Relaxed structures from a DFT study of Cd on In's site in free-standing monolayer InSe

They can include metastable forms and reference structures, such as a clean host or a free molecule. Learned potentials proposed many of the starting structures, and made any amorphous part.

A slab (CdIn71Se72, charge -1), relaxed in HSE06:
144
Lattice="24.2335 0 0 -12.1167 20.9868 0 0 0 21" pbc="T T F"
Se 0 2.314 7.789
Se 4.022 2.321 7.828
Se 8.071 2.332 7.793
Se 12.117 2.332 7.791
Se 16.162 2.332 7.793
Se 20.211 2.322 7.828
Se -2.017 5.819 7.81
Se 2.017 5.819 7.81
Se 6.055 5.824 7.793
Se 10.096 5.829 7.79
Se 14.138 5.829 7.79
Se 18.179 5.824 7.794
Se -4.038 9.325 7.791
Se 0 9.324 7.796
Se 4.038 9.325 7.791
Se 8.078 9.327 7.791
Se 12.117 9.329 7.79
Se 16.155 9.327 7.791
Se -6.06 12.827 7.791
Se -2.02 12.825 7.793
Se 2.02 12.825 7.793
Se 6.06 12.827 7.791
Se 10.101 12.831 7.793
Se 14.133 12.831 7.794
Se -8.086 16.331 7.81
Se -4.042 16.325 7.796
Se 0 16.324 7.793
Se 4.042 16.325 7.795
Se 8.085 16.331 7.809
Se 12.117 16.341 7.828
Se -10.113 19.829 7.788
Se -6.07 19.824 7.81
Se -2.022 19.821 7.791
Se 2.022 19.821 7.791
Se 6.07 19.824 7.81
Se 10.113 19.831 7.789
In 8.068 -0.002 9.048
In 16.166 -0.002 9.048
In 10.091 3.494 9.042
In 14.143 3.494 9.042
In -4.032 6.988 9.049
In 4.033 6.988 9.049
In 8.071 6.992 9.042
In 12.117 6.996 9.04
In 16.162 6.992 9.042
In -6.056 10.495 9.042
In -2.019 10.49 9.046
In 2.019 10.49 9.045
In 6.056 10.495 9.041
In 10.097 10.501 9.042
In 14.136 10.501 9.043
In -8.081 14.001 9.049
In -4.042 13.993 9.046
In 0 13.991 9.044
In 4.042 13.993 9.045
In 8.081 14 9.048
In -2.023 17.49 9.045
In 2.023 17.49 9.045
In 0 20.984 9.041
In -1.98 3.474 9.079
In 1.98 3.474 9.079
In 6.042 3.488 9.054
In 18.191 3.488 9.055
In 0 6.987 9.059
In 12.117 14.009 9.055
In -10.099 17.536 9.08
In -6.066 17.493 9.058
In 6.065 17.493 9.058
In 10.098 17.535 9.077
In -8.119 20.963 9.08
In 8.119 20.964 9.079
In 0.001 0 9.211
In 10.092 3.495 11.841
In 14.142 3.495 11.841
In -4.035 6.994 11.845
In 4.035 6.994 11.845
In 8.073 6.992 11.84
In 12.117 6.996 11.839
In 16.161 6.992 11.841
In -6.056 10.495 11.84
In -2.019 10.492 11.845
In 2.019 10.492 11.844
In 6.057 10.495 11.839
In 10.098 10.5 11.841
In 14.136 10.5 11.841
In -8.077 13.995 11.845
In -4.04 13.992 11.845
In 0 13.991 11.843
In 4.04 13.992 11.844
In 8.077 13.995 11.845
In -2.021 17.49 11.844
In 2.021 17.49 11.844
In -4.042 20.984 11.845
In 0 20.984 11.839
In 4.043 20.984 11.845
In -1.965 3.474 11.884
In 1.966 3.474 11.884
In 6.041 3.488 11.851
In 18.193 3.487 11.851
In 0 6.991 11.858
In 12.117 14.012 11.852
In -10.092 17.547 11.885
In -6.062 17.491 11.858
In 6.062 17.491 11.858
In 10.091 17.547 11.882
In -8.124 20.953 11.885
In 8.125 20.952 11.884
Cd 0 0.001 11.976
Se 4.035 2.33 13.101
Se 8.079 2.333 13.098
Se 12.117 2.332 13.09
Se 16.154 2.332 13.098
Se 20.199 2.329 13.101
Se -2.029 5.847 13.104
Se 2.029 5.848 13.104
Se 6.06 5.831 13.098
Se 10.098 5.83 13.091
Se 14.136 5.83 13.092
Se 18.174 5.83 13.098
Se -4.042 9.332 13.097
Se 0 9.337 13.101
Se 4.042 9.333 13.096
Se 8.079 9.327 13.09
Se 12.117 9.327 13.092
Se 16.155 9.327 13.09
Se -6.056 12.82 13.097
Se -2.019 12.826 13.096
Se 2.019 12.826 13.095
Se 6.056 12.82 13.096
Se 10.097 12.823 13.098
Se 14.136 12.824 13.098
Se -8.068 16.306 13.104
Se -4.031 16.318 13.101
Se 0 16.322 13.095
Se 4.031 16.318 13.1
Se 8.068 16.306 13.104
Se 12.116 16.328 13.101
Se -6.038 19.82 13.104
Se -2.014 19.821 13.096
Se 2.014 19.821 13.096
Se 6.039 19.82 13.104
Se 0.001 2.398 13.212
Se -10.04 19.788 13.212
Se 10.041 19.787 13.21

A slab (CdIn71Se72, charge -2, net moment 1 μB), relaxed in r2SCAN+rVV10:
144
Lattice="24.0428 0 0 -12.0214 20.8217 0 0 0 21" pbc="T T F"
Se -0.004 2.289 7.772
Se 3.986 2.301 7.818
Se 8.003 2.312 7.781
Se 12.017 2.312 7.779
Se 16.033 2.312 7.781
Se 20.05 2.302 7.816
Se -2.005 5.766 7.8
Se 1.998 5.767 7.8
Se 6.003 5.775 7.781
Se 10.012 5.781 7.777
Se 14.022 5.781 7.777
Se 18.032 5.775 7.78
Se -4.01 9.247 7.778
Se -0.004 9.246 7.782
Se 4.003 9.247 7.78
Se 8.011 9.251 7.779
Se 12.017 9.253 7.777
Se 16.024 9.251 7.778
Se -6.018 12.725 7.778
Se -2.009 12.721 7.781
Se 2.002 12.721 7.781
Se 6.011 12.725 7.779
Se 10.018 12.729 7.781
Se 14.017 12.728 7.78
Se -8.03 16.203 7.8
Se -4.016 16.196 7.782
Se -0.004 16.195 7.781
Se 4.01 16.196 7.783
Se 8.022 16.203 7.799
Se 12.018 16.212 7.816
Se -10.041 19.674 7.77
Se -6.029 19.669 7.801
Se -2.012 19.665 7.779
Se 2.004 19.665 7.779
Se 6.022 19.668 7.8
Se 10.035 19.675 7.774
In 8 -0.002 9.06
In -1.966 3.44 9.091
In 1.959 3.442 9.088
In 5.992 3.459 9.066
In 10.007 3.465 9.053
In 14.028 3.465 9.052
In 18.044 3.46 9.065
In -0.004 6.929 9.068
In 3.998 6.93 9.06
In 8.004 6.935 9.053
In 12.017 6.938 9.05
In 16.03 6.935 9.052
In 20.037 6.93 9.058
In -6.012 10.41 9.05
In -2.007 10.404 9.055
In 1.999 10.404 9.055
In 6.005 10.41 9.052
In 10.014 10.416 9.052
In 14.021 10.416 9.052
In -4.015 13.882 9.055
In -0.004 13.879 9.054
In 4.008 13.882 9.055
In 8.015 13.889 9.059
In 12.018 13.896 9.065
In 16.02 13.888 9.058
In -10.025 17.399 9.09
In -6.022 17.354 9.069
In -2.012 17.351 9.055
In 2.005 17.351 9.055
In 6.016 17.355 9.071
In 10.017 17.398 9.088
In -8.063 20.797 9.089
In -0.004 20.817 9.051
In 4.014 20.819 9.059
In 8.054 20.799 9.089
In 24.041 -0.001 9.204
In 10.008 3.465 11.841
In 14.027 3.465 11.84
In 4 6.934 11.846
In 8.005 6.935 11.841
In 12.018 6.939 11.838
In 16.03 6.935 11.84
In 20.035 6.934 11.844
In -2.007 10.405 11.844
In 1.999 10.406 11.844
In 6.005 10.409 11.839
In 10.015 10.415 11.84
In 14.021 10.415 11.84
In 18.03 10.41 11.838
In -4.014 13.881 11.844
In -0.004 13.879 11.842
In 4.006 13.88 11.844
In 8.012 13.884 11.844
In 16.023 13.884 11.843
In -2.01 17.351 11.844
In 2.002 17.351 11.844
In -4.016 20.819 11.846
In -0.004 20.818 11.839
In 4.008 20.819 11.844
In -1.952 3.437 11.885
In 1.944 3.437 11.882
In 5.99 3.458 11.852
In 18.046 3.458 11.85
In -0.003 6.932 11.857
In 12.018 13.899 11.851
In -10.021 17.413 11.884
In -6.02 17.353 11.857
In 6.013 17.353 11.859
In 10.013 17.412 11.881
In -8.073 20.788 11.883
In 8.065 20.788 11.883
Cd 12.02 20.819 11.939
Se 3.998 2.309 13.124
Se 8.011 2.313 13.122
Se 12.018 2.312 13.113
Se 16.025 2.313 13.12
Se 20.037 2.309 13.124
Se -2.016 5.793 13.123
Se 2.008 5.792 13.125
Se 6.008 5.782 13.122
Se 10.015 5.782 13.114
Se 14.021 5.782 13.113
Se 18.027 5.781 13.12
Se -4.015 9.254 13.117
Se -0.004 9.258 13.123
Se 4.006 9.255 13.118
Se 8.011 9.252 13.113
Se 12.018 9.252 13.113
Se 16.024 9.252 13.112
Se -6.014 12.718 13.117
Se -2.008 12.722 13.116
Se 2 12.722 13.116
Se 6.007 12.719 13.118
Se 10.015 12.722 13.12
Se 14.021 12.721 13.12
Se -8.013 16.179 13.123
Se -4.006 16.19 13.123
Se -0.004 16.193 13.116
Se 3.998 16.19 13.123
Se 8.007 16.179 13.124
Se 12.018 16.199 13.123
Se -6.001 19.665 13.124
Se -2.003 19.664 13.118
Se 1.996 19.665 13.118
Se 5.993 19.666 13.124
Se -0.003 2.357 13.228
Se -9.981 19.64 13.23
Se 9.975 19.64 13.226

A slab (CdIn71Se72, charge +1), relaxed in HSE06:
144
Lattice="24.2335 0 0 -12.1167 20.9868 0 0 0 21" pbc="T T F"
Se 4.053 2.339 7.796
Se 8.083 2.333 7.779
Se 12.117 2.331 7.772
Se 16.15 2.333 7.778
Se 20.18 2.34 7.795
Se 0 2.505 7.776
Se -2.023 5.827 7.809
Se 2.023 5.827 7.809
Se 6.062 5.833 7.779
Se 10.099 5.83 7.77
Se 14.134 5.831 7.77
Se 18.171 5.834 7.778
Se -4.037 9.332 7.771
Se 0 9.321 7.784
Se 4.037 9.332 7.771
Se 8.077 9.328 7.772
Se 12.117 9.325 7.77
Se 16.156 9.328 7.772
Se -6.053 12.824 7.771
Se -2.019 12.825 7.778
Se 2.019 12.825 7.778
Se 6.053 12.824 7.771
Se 10.096 12.82 7.778
Se 14.138 12.82 7.779
Se -8.082 16.321 7.811
Se -4.044 16.326 7.785
Se 0 16.322 7.778
Se 4.044 16.326 7.784
Se 8.082 16.321 7.809
Se 12.117 16.308 7.797
Se -9.947 19.734 7.779
Se 9.947 19.734 7.776
Se -6.059 19.825 7.811
Se -2.016 19.817 7.771
Se 2.016 19.817 7.771
Se 6.059 19.825 7.809
In 0 0 8.02
In 8.107 0.005 9.039
In 12.117 0.001 9.029
In 16.126 0.005 9.038
In 6.097 3.52 9.046
In 10.108 3.505 9.031
In 14.126 3.505 9.03
In 18.136 3.52 9.046
In 4.058 7.018 9.039
In 8.089 7.001 9.03
In 12.117 6.996 9.028
In 16.144 7.001 9.03
In 20.175 7.018 9.038
In -6.059 10.493 9.028
In -2.021 10.496 9.035
In 2.021 10.496 9.035
In 6.059 10.493 9.028
In 10.098 10.481 9.03
In 14.135 10.481 9.03
In 12.117 13.947 9.046
In -4.037 13.988 9.035
In 0 13.991 9.034
In 4.037 13.988 9.035
In 8.068 13.963 9.039
In 16.165 13.963 9.039
In -2.016 17.488 9.035
In 2.016 17.488 9.035
In 4.127 0.063 9.115
In 20.106 0.063 9.113
In 2.118 3.543 9.113
In 22.116 3.543 9.112
In 0 7.009 9.059
In 10.107 17.382 9.113
In 14.126 17.381 9.115
In -6.047 17.482 9.061
In 6.047 17.482 9.059
In 8.111 0.005 11.837
In 12.117 0.001 11.829
In 16.123 0.005 11.836
In 6.084 3.513 11.849
In 10.107 3.505 11.831
In 14.127 3.505 11.83
In 18.15 3.512 11.849
In 4.059 7.022 11.837
In 8.089 7 11.831
In 12.117 6.996 11.828
In 16.144 7 11.83
In 20.174 7.021 11.836
In -6.06 10.492 11.828
In -2.022 10.499 11.835
In 2.022 10.499 11.835
In 6.06 10.493 11.828
In 10.099 10.482 11.83
In 14.134 10.482 11.831
In -4.035 13.986 11.836
In 0 13.991 11.833
In 4.035 13.986 11.835
In 8.065 13.96 11.836
In 12.117 13.962 11.849
In 16.168 13.96 11.837
In -2.013 17.488 11.836
In 2.014 17.488 11.835
In 4.08 0.015 11.91
In 20.154 0.016 11.908
In 2.053 3.525 11.908
In 22.18 3.525 11.907
In 0 7.015 11.856
In 10.09 17.447 11.908
In 14.143 17.447 11.91
In -6.041 17.479 11.857
In 6.042 17.479 11.856
Cd -12.114 20.983 12.965
Se 4.067 2.349 13.136
Se 8.092 2.335 13.093
Se 12.117 2.331 13.085
Se 16.141 2.335 13.092
Se 20.166 2.348 13.135
Se 6.068 5.841 13.092
Se 10.101 5.832 13.087
Se 14.132 5.832 13.087
Se 18.165 5.841 13.092
Se -2.041 5.872 13.102
Se 2.041 5.873 13.102
Se -4.044 9.341 13.093
Se 0 9.343 13.096
Se 4.044 9.341 13.094
Se 8.078 9.328 13.084
Se 12.117 9.323 13.087
Se 16.156 9.327 13.085
Se -6.049 12.814 13.094
Se -2.017 12.826 13.089
Se 2.018 12.826 13.089
Se 6.049 12.814 13.094
Se 10.092 12.811 13.092
Se 14.141 12.811 13.092
Se -8.051 16.282 13.103
Se -4.025 16.315 13.097
Se 0 16.32 13.09
Se 4.026 16.315 13.096
Se 8.051 16.283 13.102
Se 12.116 16.29 13.136
Se -6.009 19.818 13.103
Se -2.005 19.818 13.094
Se 2.006 19.818 13.094
Se 6.01 19.818 13.102
Se 0 2.546 13.223
Se -9.906 19.711 13.23
Se 9.91 19.714 13.225

A slab (CdIn71Se72, net moment 1 μB), relaxed in HSE06:
144
Lattice="24.2335 0 0 -12.1167 20.9868 0 0 0 21" pbc="T T F"
Se 4.041 2.333 7.845
Se 8.078 2.332 7.836
Se 12.117 2.332 7.827
Se 16.156 2.331 7.836
Se 20.193 2.333 7.846
Se -2.02 5.835 7.839
Se 2.02 5.835 7.839
Se 6.058 5.83 7.836
Se 10.098 5.83 7.827
Se 14.136 5.83 7.827
Se 18.175 5.83 7.836
Se -4.039 9.33 7.828
Se 0 9.324 7.84
Se 4.039 9.331 7.828
Se 8.078 9.327 7.827
Se 12.117 9.327 7.827
Se 16.155 9.327 7.827
Se -6.056 12.824 7.828
Se -2.019 12.826 7.831
Se 2.019 12.826 7.831
Se 6.056 12.824 7.828
Se 10.097 12.825 7.836
Se 14.137 12.825 7.836
Se -8.073 16.32 7.839
Se -4.042 16.325 7.84
Se 0 16.322 7.831
Se 4.042 16.325 7.841
Se 8.073 16.32 7.839
Se 12.117 16.321 7.846
Se -6.053 19.819 7.839
Se -2.017 19.819 7.828
Se 2.017 19.819 7.828
Se 6.053 19.819 7.839
Se -10.077 19.809 7.95
Se 10.077 19.809 7.949
Se 0 2.355 7.95
In 0 -0.001 9.11
In 4.093 0.023 9.138
In 8.087 -0.001 9.089
In 12.117 0.001 9.082
In 16.147 -0.001 9.089
In 20.14 0.023 9.138
In 2.067 3.533 9.138
In 6.065 3.501 9.095
In 10.1 3.5 9.083
In 14.134 3.5 9.084
In 18.169 3.501 9.095
In 22.167 3.533 9.138
In -4.042 7.004 9.089
In 0 6.995 9.102
In 4.042 7.004 9.089
In 8.081 6.997 9.083
In 12.117 6.996 9.081
In 16.153 6.997 9.084
In -6.059 10.493 9.082
In -2.021 10.495 9.087
In 2.021 10.495 9.087
In 6.059 10.493 9.082
In 10.098 10.49 9.084
In 14.136 10.49 9.084
In -8.072 13.984 9.089
In -4.038 13.989 9.087
In 0 13.991 9.086
In 4.038 13.989 9.087
In 8.072 13.984 9.089
In 12.117 13.984 9.095
In 10.09 17.431 9.138
In 14.143 17.43 9.138
In -6.058 17.489 9.102
In -2.017 17.49 9.087
In 2.017 17.49 9.087
In 6.058 17.489 9.102
In 4.08 0.004 11.928
In 12.117 0.001 11.881
In 20.154 0.004 11.928
In 2.044 3.532 11.928
In 6.062 3.5 11.896
In 10.1 3.5 11.882
In 14.133 3.5 11.882
In 18.172 3.5 11.896
In 22.19 3.532 11.928
In -4.045 7.01 11.889
In 0 7.001 11.904
In 4.045 7.01 11.889
In 8.082 6.997 11.882
In 12.117 6.996 11.88
In 16.152 6.997 11.882
In -6.06 10.493 11.881
In -2.022 10.497 11.886
In 2.022 10.497 11.886
In 6.06 10.493 11.881
In 10.098 10.489 11.882
In 14.136 10.489 11.882
In -8.068 13.979 11.889
In -4.037 13.987 11.886
In 0 13.991 11.885
In 4.037 13.987 11.886
In 8.068 13.979 11.889
In 12.117 13.987 11.896
In -6.054 17.487 11.904
In -2.015 17.489 11.886
In 2.015 17.489 11.886
In 6.054 17.486 11.904
In 10.08 17.452 11.928
In 14.153 17.451 11.928
In -4.024 20.984 11.889
In 4.024 20.984 11.889
Cd 0 0 12.175
Se 8.087 2.332 13.138
Se 12.117 2.332 13.136
Se 16.147 2.332 13.139
Se 0 2.436 13.142
Se 6.063 5.837 13.138
Se 10.1 5.831 13.136
Se 14.134 5.831 13.136
Se 18.17 5.837 13.139
Se -4.043 9.339 13.142
Se 0 9.34 13.141
Se 4.043 9.339 13.142
Se 8.078 9.327 13.136
Se 12.117 9.325 13.137
Se 16.155 9.327 13.136
Se -6.051 12.816 13.142
Se -2.017 12.827 13.141
Se 2.017 12.827 13.141
Se 6.051 12.816 13.142
Se 10.093 12.817 13.139
Se 14.14 12.817 13.139
Se -4.029 16.317 13.141
Se 0 16.32 13.141
Se 4.028 16.317 13.141
Se -10.007 19.769 13.143
Se -2.008 19.819 13.142
Se 2.008 19.819 13.142
Se 10.008 19.769 13.143
Se 4.055 2.341 13.173
Se 20.178 2.341 13.173
Se -2.034 5.87 13.165
Se 2.034 5.87 13.165
Se -8.05 16.29 13.165
Se 8.051 16.29 13.165
Se 12.117 16.304 13.173
Se -6.016 19.814 13.165
Se 6.016 19.814 13.165

A slab (CdIn71Se72, net moment 1 μB), relaxed in HSE06:
144
Lattice="24.2335 0 0 -12.1167 20.9868 0 0 0 21" pbc="T T F"
In 0.001 -0.001 7.436
Se 0 2.583 8.052
Se -9.878 19.695 8.05
Se 9.879 19.696 8.051
Se 4.055 2.341 8.155
Se 8.088 2.336 8.171
Se 12.117 2.333 8.175
Se 16.145 2.336 8.17
Se 20.178 2.342 8.154
Se 6.067 5.838 8.171
Se 10.102 5.833 8.172
Se 14.132 5.833 8.173
Se 18.167 5.838 8.171
Se -2.043 5.858 8.179
Se 2.043 5.857 8.179
Se -4.043 9.341 8.162
Se 0 9.334 8.171
Se 4.043 9.342 8.162
Se 8.079 9.327 8.175
Se 12.117 9.323 8.173
Se 16.155 9.328 8.175
Se -6.049 12.815 8.162
Se -2.018 12.827 8.172
Se 2.018 12.827 8.172
Se 6.049 12.815 8.162
Se 10.095 12.815 8.171
Se 14.138 12.815 8.171
Se -8.066 16.29 8.179
Se -4.033 16.32 8.17
Se 0 16.321 8.172
Se 4.033 16.32 8.17
Se 8.066 16.29 8.179
Se 12.117 16.305 8.155
Se -6.023 19.828 8.179
Se -2.005 19.819 8.161
Se 2.005 19.819 8.161
Se 6.023 19.828 8.179
In 4.07 0.022 9.421
In 8.108 0.003 9.426
In 12.117 -0.001 9.426
In 16.126 0.003 9.426
In 20.163 0.022 9.421
In 2.053 3.514 9.421
In 6.074 3.507 9.422
In 10.102 3.504 9.429
In 14.131 3.504 9.429
In 18.159 3.507 9.422
In 22.18 3.515 9.42
In -4.056 7.021 9.426
In 0 7 9.419
In 4.056 7.021 9.426
In 8.085 6.997 9.429
In 12.117 6.996 9.431
In 16.148 6.998 9.429
In -6.057 10.494 9.427
In -2.022 10.495 9.425
In 2.022 10.495 9.425
In 6.057 10.494 9.427
In 10.099 10.487 9.429
In 14.134 10.487 9.429
In -8.065 13.965 9.426
In -4.039 13.989 9.424
In 0 13.992 9.427
In 4.039 13.989 9.424
In 8.065 13.965 9.426
In 12.117 13.974 9.422
In -6.055 17.488 9.419
In -2.017 17.491 9.424
In 2.017 17.491 9.424
In 6.055 17.488 9.419
In 10.1 17.452 9.42
In 14.133 17.452 9.42
In 4.065 0.012 12.22
In 8.106 0.004 12.22
In 12.117 0 12.226
In 16.128 0.004 12.22
In 20.168 0.012 12.22
In 2.043 3.515 12.219
In 6.067 3.503 12.222
In 10.101 3.503 12.228
In 14.133 3.503 12.228
In 18.166 3.503 12.223
In 22.191 3.515 12.219
In 0 7.004 12.216
In 4.056 7.019 12.221
In 8.084 6.997 12.228
In 12.117 6.996 12.23
In 16.15 6.997 12.228
In 20.177 7.019 12.221
In -6.058 10.494 12.226
In -2.023 10.495 12.225
In 2.022 10.495 12.225
In 6.058 10.494 12.226
In 10.1 10.489 12.228
In 14.134 10.489 12.228
In -4.039 13.988 12.224
In 0 13.992 12.225
In 4.039 13.988 12.225
In 8.067 13.966 12.221
In 12.117 13.982 12.223
In 16.167 13.966 12.221
In -6.051 17.486 12.215
In -2.017 17.491 12.224
In 2.017 17.491 12.224
In 6.052 17.485 12.215
In 10.094 17.461 12.218
In 14.139 17.461 12.219
Cd 0 0.001 13.247
Se 4.046 2.337 13.48
Se 8.081 2.335 13.478
Se 12.117 2.332 13.48
Se 16.152 2.335 13.478
Se 20.187 2.337 13.48
Se 6.063 5.832 13.478
Se 10.099 5.831 13.486
Se 14.134 5.831 13.486
Se 18.171 5.832 13.479
Se -2.036 5.855 13.459
Se 2.036 5.856 13.459
Se -4.042 9.339 13.488
Se 0 9.331 13.475
Se 4.042 9.338 13.488
Se 8.078 9.328 13.481
Se 12.117 9.325 13.486
Se 16.156 9.328 13.481
Se -6.051 12.818 13.488
Se -2.018 12.826 13.478
Se 2.019 12.826 13.479
Se 6.051 12.818 13.488
Se 10.098 12.821 13.479
Se 14.136 12.821 13.479
Se -8.064 16.297 13.459
Se -4.036 16.322 13.474
Se 0 16.323 13.478
Se 4.036 16.322 13.475
Se 8.064 16.297 13.459
Se 12.116 16.315 13.48
Se -6.028 19.823 13.459
Se -2.009 19.819 13.488
Se 2.009 19.819 13.487
Se 6.028 19.823 13.459
Se 0 2.545 13.563
Se -9.914 19.715 13.564
Se 9.914 19.715 13.563

A slab (CdIn71Se72, charge -1), relaxed in HSE06:
144
Lattice="24.2335 0 0 -12.1167 20.9868 0 0 0 21" pbc="T T F"
Se 0 2.32 7.783
Se 4.024 2.323 7.828
Se 8.072 2.332 7.798
Se 12.117 2.332 7.795
Se 16.161 2.332 7.798
Se 20.209 2.324 7.827
Se -2.017 5.822 7.812
Se 2.017 5.822 7.812
Se 6.056 5.825 7.797
Se 10.096 5.829 7.794
Se 14.137 5.83 7.794
Se 18.178 5.826 7.797
Se -4.038 9.326 7.795
Se 0 9.325 7.8
Se 4.038 9.326 7.795
Se 8.078 9.328 7.795
Se 12.117 9.329 7.794
Se 16.155 9.328 7.795
Se -6.06 12.828 7.796
Se -2.02 12.826 7.798
Se 2.02 12.825 7.798
Se 6.06 12.828 7.796
Se 10.1 12.831 7.799
Se 14.133 12.832 7.799
Se -8.086 16.331 7.816
Se -4.043 16.325 7.802
Se 0 16.324 7.798
Se 4.042 16.325 7.801
Se 8.086 16.331 7.815
Se 12.117 16.343 7.832
Se -10.112 19.83 7.797
Se -6.068 19.823 7.814
Se -2.022 19.821 7.795
Se 2.021 19.821 7.795
Se 6.067 19.823 7.813
Se 10.111 19.83 7.794
In 10.091 3.494 9.047
In 14.142 3.495 9.046
In 8.072 6.992 9.047
In 12.117 6.996 9.045
In 16.161 6.993 9.046
In -6.056 10.495 9.046
In 6.056 10.495 9.046
In 10.097 10.501 9.047
In 14.136 10.501 9.047
In 0 13.991 9.05
In 0 20.984 9.046
In 16.164 -0.002 9.053
In -1.981 3.476 9.077
In 1.98 3.475 9.077
In 6.043 3.489 9.058
In 18.19 3.49 9.057
In -4.033 6.989 9.052
In 0 6.989 9.062
In 4.033 6.989 9.053
In -2.019 10.491 9.05
In 2.019 10.49 9.05
In -8.081 14 9.054
In -4.042 13.993 9.051
In 4.042 13.993 9.051
In 8.081 14 9.054
In 12.117 14.01 9.06
In -10.098 17.533 9.086
In -6.065 17.494 9.065
In -2.022 17.49 9.051
In 2.022 17.49 9.05
In 6.065 17.493 9.065
In 10.098 17.534 9.084
In -8.115 20.967 9.083
In -4.048 20.985 9.053
In 8.115 20.967 9.081
In -0.001 0.007 9.211
In 10.091 3.495 11.845
In 14.142 3.495 11.845
In -4.035 6.993 11.849
In 4.035 6.993 11.85
In 8.073 6.991 11.845
In 12.117 6.995 11.843
In 16.161 6.991 11.845
In -6.057 10.494 11.845
In -2.02 10.49 11.85
In 2.02 10.49 11.85
In 6.057 10.494 11.845
In 10.098 10.499 11.846
In 14.136 10.5 11.846
In 0 13.991 11.849
In -2.021 17.49 11.85
In 2.021 17.49 11.85
In -4.042 20.983 11.85
In 0 20.985 11.844
In 4.043 20.983 11.85
In -1.968 3.471 11.884
In 1.969 3.471 11.884
In 6.04 3.486 11.855
In 18.194 3.486 11.854
In 0 6.988 11.863
In -8.077 13.995 11.851
In -4.041 13.991 11.85
In 4.041 13.992 11.85
In 8.078 13.995 11.851
In 12.117 14.013 11.857
In -10.092 17.545 11.892
In -6.063 17.491 11.866
In 6.064 17.491 11.865
In 10.093 17.545 11.891
In -8.124 20.951 11.89
In 8.125 20.952 11.888
Cd -12.114 20.979 11.975
Se 4.035 2.329 13.106
Se 8.079 2.332 13.102
Se 12.117 2.333 13.095
Se 16.155 2.332 13.101
Se 20.199 2.329 13.105
Se -2.03 5.844 13.107
Se 2.03 5.843 13.107
Se 6.06 5.829 13.102
Se 10.098 5.83 13.096
Se 14.135 5.83 13.096
Se 18.174 5.829 13.101
Se -4.042 9.331 13.101
Se 0 9.334 13.105
Se 4.042 9.331 13.101
Se 8.079 9.326 13.095
Se 12.117 9.326 13.097
Se 16.155 9.326 13.095
Se -6.056 12.819 13.102
Se -2.019 12.825 13.101
Se 2.019 12.825 13.101
Se 6.056 12.819 13.102
Se 10.098 12.823 13.102
Se 14.136 12.823 13.103
Se -8.067 16.304 13.112
Se -4.031 16.318 13.106
Se 0 16.322 13.101
Se 4.032 16.319 13.106
Se 8.068 16.305 13.111
Se 12.117 16.326 13.111
Se -6.037 19.82 13.111
Se -2.013 19.821 13.101
Se 2.014 19.821 13.101
Se 6.038 19.821 13.11
Se 0 2.395 13.209
Se -10.036 19.785 13.217
Se 10.038 19.786 13.215
